Relaxed structures: Cmcm NbB(010) on Cmcm ZrSi2(010)

5 cells of NbB(010) on 4 of ZrSi2(010), with [10-2] along [001]; the film is strained by +3.7% and −0.1% in the plane and −0.6% along its normal. The learned potential PET-MAD placed the film on the substrate, for up to three pairs of terminations. DFT then relaxed up to 6 Å on each side of the interface, with the rest of the substrate held and the rest of the film rigid, and the same atoms of each slab alone.

The interface (30 B, 30 Nb, 32 Si and 16 Zr atoms), relaxed in r2SCAN+rVV10:
108
Lattice="7.3272 0 0 0 7.3641 0 0 0 40.32" pbc="T T F"
Si 2.745 1.839 7.111
Si 6.409 1.839 7.111
Si 2.745 5.521 7.111
Si 6.409 5.521 7.111
Zr 0.913 3.681 7.699
Zr 4.577 3.681 7.699
Zr 0.913 7.363 7.699
Zr 4.577 7.363 7.699
Si 2.746 0.001 9.816
Si 6.41 0.001 9.816
Si 0.916 1.842 9.813
Si 4.579 1.842 9.813
Si 2.746 3.683 9.816
Si 6.41 3.683 9.816
Si 0.916 5.524 9.813
Si 4.579 5.524 9.813
Zr 2.748 1.841 11.964
Zr 6.411 1.841 11.964
Zr 2.748 5.523 11.964
Zr 6.411 5.523 11.964
Si 0.916 0 12.759
Si 4.58 0 12.759
Si 0.916 3.682 12.759
Si 4.58 3.682 12.759
Si 2.748 0 14.3
Si 6.411 0 14.3
Si 2.748 3.682 14.3
Si 6.411 3.682 14.3
Zr 0.916 1.841 15.095
Zr 4.58 1.841 15.095
Zr 0.916 5.523 15.095
Zr 4.58 5.523 15.095
Si 2.749 1.84 17.247
Si 6.41 1.841 17.248
Si 0.912 3.685 17.238
Si 4.596 3.693 17.249
Si 0.92 7.361 17.238
Si 4.563 7.352 17.249
Si 2.761 5.498 17.256
Si 6.398 5.547 17.256
Zr 2.798 3.683 19.376
Zr 6.407 3.731 19.372
Zr 2.751 7.313 19.371
Zr 6.36 7.362 19.377
Si 0.916 1.84 19.503
Si 4.578 1.84 20.094
Si 0.915 5.522 20.089
Si 4.579 5.521 20.764
Nb 3.928 0.395 22.144
Nb 0.916 1.837 22.051
Nb 5.23 3.281 22.144
Nb 2.341 4.873 22.144
Nb 6.816 6.166 22.144
B 6.089 1.072 22.954
B 3.069 2.603 22.954
B 0.155 4.016 22.976
B 4.579 5.52 22.963
B 1.675 7.023 22.977
B 0.207 0.358 23.888
B 4.579 1.838 23.936
B 1.624 3.317 23.888
B 6.042 4.755 23.927
B 3.116 6.285 23.927
Nb 2.376 1.122 24.659
Nb 6.782 2.553 24.658
Nb 3.828 4.048 24.664
Nb 0.915 5.52 24.678
Nb 5.33 6.991 24.664
Nb 0.185 0.363 26.507
Nb 4.579 1.838 26.506
Nb 1.646 3.313 26.507
Nb 6.044 4.782 26.507
Nb 3.113 6.257 26.507
B 2.381 1.101 27.23
B 6.777 2.574 27.23
B 3.846 4.046 27.23
B 0.915 5.519 27.23
B 5.312 6.992 27.23
B 3.846 0.365 28.281
B 0.915 1.838 28.281
B 5.311 3.311 28.281
B 2.38 4.784 28.281
B 6.777 6.256 28.281
Nb 6.044 1.103 29.002
Nb 3.113 2.575 29.002
Nb 0.182 4.048 29.002
Nb 4.579 5.521 29.002
Nb 1.648 6.994 29.002
Nb 3.848 0.364 30.821
Nb 0.917 1.837 30.821
Nb 5.313 3.31 30.821
Nb 2.382 4.783 30.821
Nb 6.778 6.256 30.821
B 6.044 1.1 31.548
B 3.113 2.573 31.548
B 0.182 4.046 31.548
B 4.579 5.519 31.548
B 1.648 6.991 31.548
B 0.181 0.363 32.57
B 4.578 1.836 32.57
B 1.647 3.309 32.57
B 6.043 4.782 32.57
B 3.112 6.254 32.57
Nb 2.38 1.101 33.262
Nb 6.777 2.574 33.262
Nb 3.846 4.047 33.262
Nb 0.915 5.52 33.262
Nb 5.311 6.993 33.262

The strained slab of Cmcm NbB(010) alone (30 B and 30 Nb atoms), relaxed in r2SCAN+rVV10:
60
Lattice="7.3272 0 0 0 7.3641 0 0 0 25.6" pbc="T T F"
Nb 3.845 0.363 7.245
Nb 0.915 1.834 7.245
Nb 5.311 3.308 7.246
Nb 2.38 4.782 7.245
Nb 6.778 6.254 7.245
B 6.044 1.099 7.982
B 3.113 2.572 7.982
B 0.182 4.045 7.982
B 4.579 5.518 7.981
B 1.648 6.99 7.983
B 4.579 1.835 8.95
B 1.648 3.308 8.949
B 6.044 4.781 8.949
B 3.113 6.254 8.95
B 0.182 0.363 8.95
Nb 2.381 1.099 9.696
Nb 6.777 2.572 9.695
Nb 3.846 4.045 9.695
Nb 0.915 5.517 9.696
Nb 5.311 6.99 9.695
Nb 0.182 0.363 11.56
Nb 4.579 1.836 11.56
Nb 1.648 3.308 11.56
Nb 6.044 4.781 11.56
Nb 3.113 6.254 11.56
B 2.381 1.099 12.275
B 6.777 2.572 12.275
B 3.846 4.044 12.275
B 0.915 5.517 12.275
B 5.311 6.99 12.275
B 3.845 0.363 13.327
B 0.914 1.836 13.327
B 5.311 3.309 13.327
B 2.38 4.782 13.327
B 6.776 6.254 13.327
Nb 6.044 1.101 14.048
Nb 3.113 2.573 14.048
Nb 0.182 4.046 14.048
Nb 4.579 5.519 14.048
Nb 1.648 6.992 14.048
Nb 3.847 0.362 15.867
Nb 0.916 1.835 15.867
Nb 5.313 3.308 15.867
Nb 2.382 4.781 15.867
Nb 6.778 6.254 15.867
B 6.044 1.098 16.594
B 3.113 2.571 16.594
B 0.182 4.044 16.594
B 4.579 5.517 16.594
B 1.648 6.989 16.594
B 0.181 0.361 17.615
B 4.577 1.834 17.615
B 1.647 3.307 17.615
B 6.043 4.78 17.615
B 3.112 6.252 17.615
Nb 2.38 1.099 18.307
Nb 6.777 2.572 18.307
Nb 3.846 4.045 18.307
Nb 0.915 5.518 18.307
Nb 5.311 6.991 18.307

The interface (30 B, 30 Nb, 32 Si and 16 Zr atoms), relaxed in r2SCAN+rVV10:
108
Lattice="7.3272 0 0 0 7.3641 0 0 0 40.32" pbc="T T F"
Zr 2.744 3.681 7.315
Zr 6.407 3.681 7.315
Zr 2.744 7.363 7.315
Zr 6.407 7.363 7.315
Si 0.914 1.838 7.653
Si 4.578 1.838 7.653
Si 0.914 5.52 7.653
Si 4.578 5.52 7.653
Si 2.747 1.84 9.34
Si 6.41 1.84 9.34
Si 2.747 5.522 9.34
Si 6.41 5.522 9.34
Zr 0.915 3.68 10.248
Zr 4.578 3.68 10.248
Zr 0.915 7.362 10.248
Zr 4.578 7.362 10.248
Si 2.748 0 12.361
Si 6.411 0 12.361
Si 0.916 1.841 12.359
Si 4.58 1.841 12.359
Si 2.748 3.682 12.361
Si 6.411 3.682 12.361
Si 0.916 5.523 12.359
Si 4.58 5.523 12.359
Zr 2.748 1.841 14.498
Zr 6.411 1.841 14.498
Zr 2.748 5.523 14.498
Zr 6.411 5.523 14.498
Si 0.916 0 15.293
Si 4.58 0 15.293
Si 0.916 3.682 15.293
Si 4.58 3.682 15.293
Si 2.733 3.696 16.814
Si 6.395 7.315 16.844
Si 2.744 7.362 16.799
Si 6.432 3.731 16.864
Zr 4.588 1.873 17.548
Zr 0.878 1.787 17.559
Zr 0.961 5.553 17.643
Zr 4.547 5.529 17.659
Si 2.747 1.943 19.484
Si 4.358 0.124 19.709
Si 4.861 3.589 19.738
Si 1.06 0.165 19.793
Si 6.33 1.641 19.79
Si 2.669 5.552 19.776
Si 1.4 3.623 20.518
Si 6.013 5.496 20.496
Nb 6.635 3.096 21.928
Nb 0.907 5.999 21.897
Nb 5.345 0.139 22.005
Nb 2.348 1.513 21.964
Nb 3.764 4.516 21.963
B 0.159 0.855 22.82
B 4.493 2.317 22.809
B 1.589 3.752 22.773
B 5.998 5.282 22.791
B 3.104 6.73 22.82
B 3.071 3.044 23.741
B 0.133 4.529 23.736
B 4.539 5.993 23.747
B 1.609 0.08 23.756
B 6.011 1.603 23.761
Nb 3.807 0.836 24.5
Nb 0.872 2.317 24.49
Nb 5.274 3.794 24.504
Nb 2.334 5.25 24.488
Nb 6.749 6.734 24.494
Nb 1.61 0.105 26.34
Nb 6.005 1.579 26.339
Nb 3.071 3.051 26.338
Nb 0.141 4.524 26.334
Nb 4.538 5.992 26.337
B 3.807 0.841 27.061
B 0.876 2.313 27.061
B 5.273 3.786 27.061
B 2.342 5.259 27.061
B 6.738 6.732 27.061
B 5.272 0.105 28.112
B 2.341 1.578 28.112
B 6.737 3.051 28.112
B 3.807 4.523 28.112
B 0.876 5.996 28.112
Nb 0.143 0.842 28.834
Nb 4.54 2.315 28.834
Nb 1.609 3.788 28.834
Nb 6.005 5.261 28.834
Nb 3.074 6.734 28.834
Nb 5.274 0.104 30.652
Nb 2.343 1.577 30.652
Nb 6.739 3.05 30.652
Nb 3.808 4.523 30.652
Nb 0.878 5.995 30.652
B 0.143 0.84 31.379
B 4.54 2.313 31.379
B 1.609 3.786 31.379
B 6.005 5.258 31.379
B 3.074 6.731 31.379
B 1.608 0.103 32.401
B 6.004 1.576 32.401
B 3.073 3.049 32.401
B 0.142 4.521 32.401
B 4.539 5.994 32.401
Nb 3.807 0.841 33.093
Nb 0.876 2.314 33.093
Nb 5.272 3.787 33.093
Nb 2.341 5.26 33.093
Nb 6.738 6.732 33.093

The interface (30 B, 30 Nb, 32 Si and 16 Zr atoms), relaxed in r2SCAN+rVV10:
108
Lattice="7.3272 0 0 0 7.3641 0 0 0 40.32" pbc="T T F"
Si 2.749 0.001 7.21
Si 6.413 0.001 7.21
Si 0.911 1.836 7.209
Si 4.575 1.836 7.209
Si 2.749 3.683 7.21
Si 6.413 3.683 7.21
Si 0.911 5.518 7.209
Si 4.575 5.518 7.209
Zr 2.746 1.838 9.383
Zr 6.41 1.838 9.383
Zr 2.746 5.52 9.383
Zr 6.41 5.52 9.383
Si 0.915 3.68 10.125
Si 4.578 3.68 10.125
Si 0.915 7.362 10.125
Si 4.578 7.362 10.125
Si 2.748 0 11.683
Si 6.411 0 11.683
Si 2.748 3.682 11.683
Si 6.411 3.682 11.683
Zr 0.916 1.841 12.478
Zr 4.58 1.841 12.478
Zr 0.916 5.523 12.478
Zr 4.58 5.523 12.478
Si 0.916 0 14.615
Si 4.58 0 14.615
Si 2.748 1.841 14.617
Si 6.411 1.841 14.617
Si 0.916 3.682 14.615
Si 4.58 3.682 14.615
Si 2.748 5.523 14.617
Si 6.411 5.523 14.617
Zr 6.406 3.722 16.725
Zr 6.417 7.325 16.725
Zr 2.756 0.051 16.779
Zr 2.74 3.631 16.779
Si 0.928 5.544 17.591
Si 4.567 5.502 17.591
Si 4.739 1.821 17.729
Si 0.756 1.862 17.729
Si 2.748 1.841 19.052
Si 2.748 5.523 19.18
Si 6.411 5.524 19.175
Zr 1.042 0.073 19.77
Zr 4.453 3.609 19.769
Zr 0.847 3.766 19.752
Zr 4.648 7.281 19.752
Si 6.411 1.842 20.788
Nb 2.747 5.524 21.914
Nb 4.147 1.182 22.135
Nb 1.347 2.502 22.136
Nb 5.757 4.084 22.132
Nb 7.064 6.964 22.132
B 1.994 0.322 22.844
B 3.501 3.361 22.844
B 0.605 4.779 22.832
B 4.889 6.269 22.832
B 6.411 1.842 22.928
B 2.04 4.071 23.803
B 3.454 6.976 23.802
B 0.546 1.078 23.879
B 4.948 2.606 23.879
B 6.411 5.524 23.905
Nb 5.654 0.347 24.599
Nb 2.747 1.842 24.6
Nb 7.167 3.337 24.599
Nb 4.208 4.801 24.577
Nb 1.286 6.246 24.577
Nb 0.552 1.103 26.431
Nb 4.942 2.58 26.431
Nb 2.017 4.049 26.432
Nb 6.411 5.524 26.437
Nb 3.477 6.999 26.432
B 5.678 0.369 27.156
B 2.747 1.842 27.156
B 7.143 3.314 27.156
B 4.213 4.787 27.156
B 1.282 6.26 27.156
B 4.212 1.106 28.207
B 1.281 2.579 28.207
B 5.677 4.051 28.207
B 2.747 5.524 28.207
B 7.143 6.997 28.207
Nb 2.014 0.37 28.928
Nb 6.411 1.843 28.928
Nb 3.48 3.316 28.928
Nb 0.549 4.789 28.928
Nb 4.945 6.262 28.928
Nb 4.214 1.105 30.747
Nb 1.283 2.578 30.747
Nb 5.679 4.051 30.747
Nb 2.748 5.523 30.747
Nb 7.145 6.996 30.747
B 2.014 0.368 31.474
B 6.411 1.841 31.474
B 3.48 3.314 31.474
B 0.549 4.787 31.474
B 4.945 6.259 31.474
B 0.548 1.104 32.496
B 4.944 2.577 32.496
B 2.013 4.05 32.496
B 6.41 5.522 32.496
B 3.479 6.995 32.496
Nb 5.678 0.369 33.188
Nb 2.747 1.842 33.188
Nb 7.143 3.315 33.188
Nb 4.212 4.788 33.188
Nb 1.281 6.261 33.188
